Relaxed structures: Fm-3m RbBr(100) on Pnma SrGd2O4(001)

3 cells of RbBr(100) on 2 of SrGd2O4(001), with [001] along [010]; the film is strained by +0.7% and −2.2% in the plane and +0.4% along its normal. The learned potential PET-MAD placed the film on the substrate, for up to three pairs of terminations. DFT then relaxed up to 6 Å on each side of the interface, with the rest of the substrate held and the rest of the film rigid, and the same atoms of each slab alone.

The interface (18 Br, 32 Gd, 64 O, 18 Rb and 16 Sr atoms), relaxed in r2SCAN+rVV10:
148
Lattice="-6.9009 0 0 -3.4505 -10.0542 0 0 0 56" pbc="T T F"
O -6.037 -4.756 6.804
O -2.586 -4.756 6.804
O -7.763 -7.879 7.433
O -4.312 -7.879 7.433
Sr -6.038 -2.558 7.563
Sr -2.587 -2.558 7.563
Gd -7.763 -5.678 7.729
Gd -4.312 -5.678 7.729
Gd -9.488 -9.071 7.929
Gd -6.038 -9.071 7.929
O -4.313 -0.697 8.025
O -0.863 -0.697 8.025
O -7.763 -3.575 9.047
O -4.313 -3.575 9.047
O -6.039 -6.241 9.414
O -2.589 -6.241 9.414
O -9.489 -9.345 10.064
O -6.038 -9.345 10.064
Gd -6.038 -4.276 10.495
Gd -2.588 -4.276 10.495
Gd -4.313 -0.832 10.45
Gd -0.862 -0.832 10.45
Sr -7.764 -7.463 10.83
Sr -4.314 -7.463 10.83
O -6.038 -2.099 11.258
O -2.588 -2.099 11.258
O -7.763 -4.92 11.695
O -4.313 -4.92 11.695
O -7.763 -9.947 12.492
O -4.313 -9.947 12.492
O -6.038 -7.181 12.938
O -2.588 -7.181 12.938
Sr -4.313 -2.513 13.299
Sr -0.863 -2.513 13.299
Gd -9.489 -9.307 13.741
Gd -6.038 -9.307 13.741
Gd -7.763 -5.859 13.763
Gd -4.313 -5.859 13.763
O -6.038 -4.299 14.138
O -2.588 -4.299 14.138
O -6.038 -1.311 14.873
O -2.588 -1.311 14.873
O -7.763 -8.743 15.305
O -4.313 -8.743 15.305
O -7.763 -5.755 16.04
O -4.313 -5.755 16.04
Gd -6.038 -4.195 16.415
Gd -2.588 -4.195 16.415
Gd -4.313 -0.748 16.437
Gd -0.863 -0.748 16.437
Sr -6.038 -7.541 16.879
Sr -2.588 -7.541 16.879
O -7.763 -2.873 17.24
O -4.313 -2.873 17.24
O -6.038 -0.107 17.686
O -2.588 -0.107 17.686
O -6.038 -5.135 18.483
O -2.588 -5.135 18.483
O -7.763 -7.9 18.928
O -4.313 -7.9 18.928
Sr -6.038 -2.514 19.289
Sr -2.588 -2.514 19.289
Gd -7.763 -5.775 19.731
Gd -4.313 -5.775 19.731
Gd -9.489 -9.222 19.753
Gd -6.038 -9.222 19.753
O -4.313 -0.728 20.128
O -0.863 -0.728 20.128
O -7.763 -3.716 20.863
O -4.313 -3.716 20.863
O -6.038 -6.338 21.295
O -2.588 -6.338 21.295
O -9.489 -9.326 22.03
O -6.038 -9.326 22.03
Gd -6.038 -4.28 22.427
Gd -2.588 -4.28 22.427
Gd -4.313 -0.832 22.405
Gd -0.863 -0.832 22.405
Sr -7.763 -7.54 22.869
Sr -4.313 -7.54 22.869
O -6.038 -2.154 23.23
O -2.588 -2.154 23.23
O -7.763 -4.92 23.676
O -4.313 -4.92 23.676
O -7.763 -9.91 24.431
O -4.316 -9.906 24.427
O -6.04 -7.139 24.921
O -2.585 -7.129 24.886
Sr -7.745 -2.475 25.297
Sr -4.328 -2.479 25.28
Gd -9.493 -9.287 25.677
Gd -6.036 -9.306 25.668
Gd -4.307 -5.871 25.749
Gd -7.766 -5.868 25.754
O -2.583 -4.26 26.073
O -6.037 -4.31 26.192
O -2.592 -1.283 26.791
O -6.034 -1.235 26.773
O -7.774 -8.603 27.171
O -4.309 -8.622 27.18
O -4.231 -5.736 28.105
O -7.831 -5.732 28.157
Gd -2.592 -4.016 28.23
Gd -6.026 -4.106 28.415
Gd -4.301 -0.666 28.398
Gd -0.886 -0.688 28.454
Sr -6.044 -7.524 28.625
Sr -9.482 -7.627 28.772
O -7.75 -2.869 28.918
O -4.317 -2.832 28.962
O -6.05 -9.713 29.446
O -9.493 -9.933 29.457
Br -5.687 -5.371 31.281
Rb -5.505 -1.572 31.706
Br -8.977 -8.06 32.044
Rb -2.161 -4.879 32.039
Rb -5.551 -8.699 32.084
Br -2.001 -1.783 32.337
Rb -9.009 -8.384 35.431
Rb -5.589 -5.004 35.369
Br -2.137 -5.026 35.444
Br -5.528 -1.678 35.382
Br -5.558 -8.333 35.487
Rb -2.083 -1.653 35.562
Br -9.01 -8.354 38.88
Rb -5.559 -8.354 38.88
Br -5.559 -5.003 38.88
Rb -2.109 -5.003 38.88
Rb -5.559 -1.651 38.88
Br -2.109 -1.651 38.88
Rb -9.01 -8.354 42.322
Br -5.559 -8.354 42.322
Rb -5.559 -5.003 42.322
Br -2.109 -5.003 42.322
Br -5.559 -1.651 42.322
Rb -2.109 -1.651 42.322
Br -9.015 -8.354 45.765
Rb -5.548 -8.346 45.771
Br -5.565 -5.002 45.765
Rb -2.097 -4.995 45.771
Br -2.114 -1.651 45.765
Rb -5.548 -1.643 45.771
Rb -9.009 -8.354 49.196
Br -5.559 -8.355 49.197
Rb -5.559 -5.003 49.196
Br -2.109 -5.004 49.197
Br -5.559 -1.653 49.197
Rb -2.108 -1.651 49.196

The strained slab of Fm-3m RbBr(100) alone (18 Br and 18 Rb atoms), relaxed in r2SCAN+rVV10:
36
Lattice="-6.9009 0 0 -3.4505 -10.0542 0 0 0 30.24" pbc="T T F"
Br -9.032 -8.376 6.531
Rb -5.577 -8.383 6.525
Br -5.575 -5.025 6.532
Rb -2.123 -5.033 6.533
Rb -5.579 -1.671 6.53
Br -2.134 -1.674 6.527
Rb -8.994 -8.353 9.951
Br -5.549 -8.364 9.954
Rb -5.542 -5.008 9.952
Br -2.096 -5.005 9.956
Rb -2.1 -1.656 9.95
Br -5.554 -1.649 9.956
Br -9 -8.361 13.399
Rb -5.55 -8.361 13.399
Br -5.55 -5.009 13.399
Rb -2.099 -5.009 13.399
Rb -5.55 -1.658 13.399
Br -2.099 -1.658 13.399
Rb -9 -8.361 16.841
Br -5.55 -8.361 16.841
Rb -5.55 -5.009 16.841
Br -2.099 -5.009 16.841
Br -5.55 -1.658 16.841
Rb -2.099 -1.658 16.841
Br -9.005 -8.36 20.283
Rb -5.538 -8.353 20.29
Br -5.555 -5.009 20.283
Rb -2.087 -5.001 20.29
Br -2.104 -1.658 20.283
Rb -5.538 -1.65 20.29
Rb -8.999 -8.361 23.715
Br -5.55 -8.362 23.715
Rb -5.549 -5.01 23.715
Br -2.099 -5.011 23.715
Br -5.55 -1.659 23.715
Rb -2.098 -1.658 23.715
